Relaxed point defects in CaSnSe2 (R-3m)

Each is one defect in a periodic cell, named by the atoms that it adds and removes. Nearby atoms may have rearranged, and its site needn't be the most stable one. Unless it was free, the lattice is the bulk crystal's, which may come from another functional.

One Se vacancy (Ca16Se31Sn16), relaxed in r2SCAN:
63
Lattice="8.4714 -4.891 -6.9996 0 9.782 -6.9996 16.9429 9.782 -6.9996" pbc="T T T"
Sn 21.203 9.845 -17.459
Sn 19.128 13.44 -17.459
Se 12.677 7.319 -15.653
Se 16.943 7.29 -15.709
Se 21.209 7.319 -15.653
Se 14.785 11.028 -15.709
Se 19.101 11.028 -15.709
Se 16.943 14.708 -15.653
Ca 12.707 4.889 -13.966
Ca 21.179 4.889 -13.966
Ca 10.587 8.56 -13.966
Ca 14.828 8.561 -14.023
Ca 19.058 8.561 -14.023
Ca 16.943 12.224 -14.023
Ca 14.823 15.897 -13.966
Se 8.471 2.537 -12.278
Se 6.433 6.068 -12.278
Se 10.51 6.068 -12.278
Se 14.845 6.122 -12.302
Se 19.041 6.122 -12.302
Se 12.725 9.795 -12.302
Se 16.943 9.782 -12.337
Se 21.161 9.795 -12.302
Se 14.823 13.429 -12.302
Se 19.063 13.429 -12.302
Sn 16.943 7.283 -10.552
Sn 14.779 11.031 -10.552
Sn 12.682 0.063 -10.46
Sn 14.758 3.658 -10.46
Sn 6.655 3.842 -10.494
Sn 10.288 3.842 -10.494
Sn 8.471 6.989 -10.494
Sn 6.396 10.951 -10.46
Sn 10.547 10.951 -10.46
Sn 8.471 -0.08 -10.417
Sn 4.166 7.377 -10.417
Sn 12.777 7.377 -10.417
Se 8.471 -2.406 -8.682
Se 6.355 1.173 -8.704
Se 10.588 1.173 -8.704
Se 4.194 4.917 -8.704
Se 12.749 4.917 -8.704
Se 2.152 8.539 -8.682
Se 14.791 8.539 -8.682
Se 6.31 8.583 -8.704
Se 10.633 8.583 -8.704
Ca 16.943 9.782 -7.075
Ca 6.355 -1.222 -6.966
Ca 8.471 2.308 -6.983
Ca 4.251 2.454 -7.013
Ca 12.692 2.454 -7.013
Ca 2.12 6.115 -6.966
Ca 6.235 6.182 -6.983
Ca 10.708 6.182 -6.983
Ca 8.471 9.764 -7.013
Se 6.432 3.714 -5.445
Se 10.511 3.714 -5.445
Se 8.471 7.246 -5.445
Se 8.471 0.02 -5.263
Se 4.253 7.326 -5.263
Se 12.69 7.326 -5.263
Sn 8.471 4.891 -3.726
Sn 2.164 1.249 -3.552
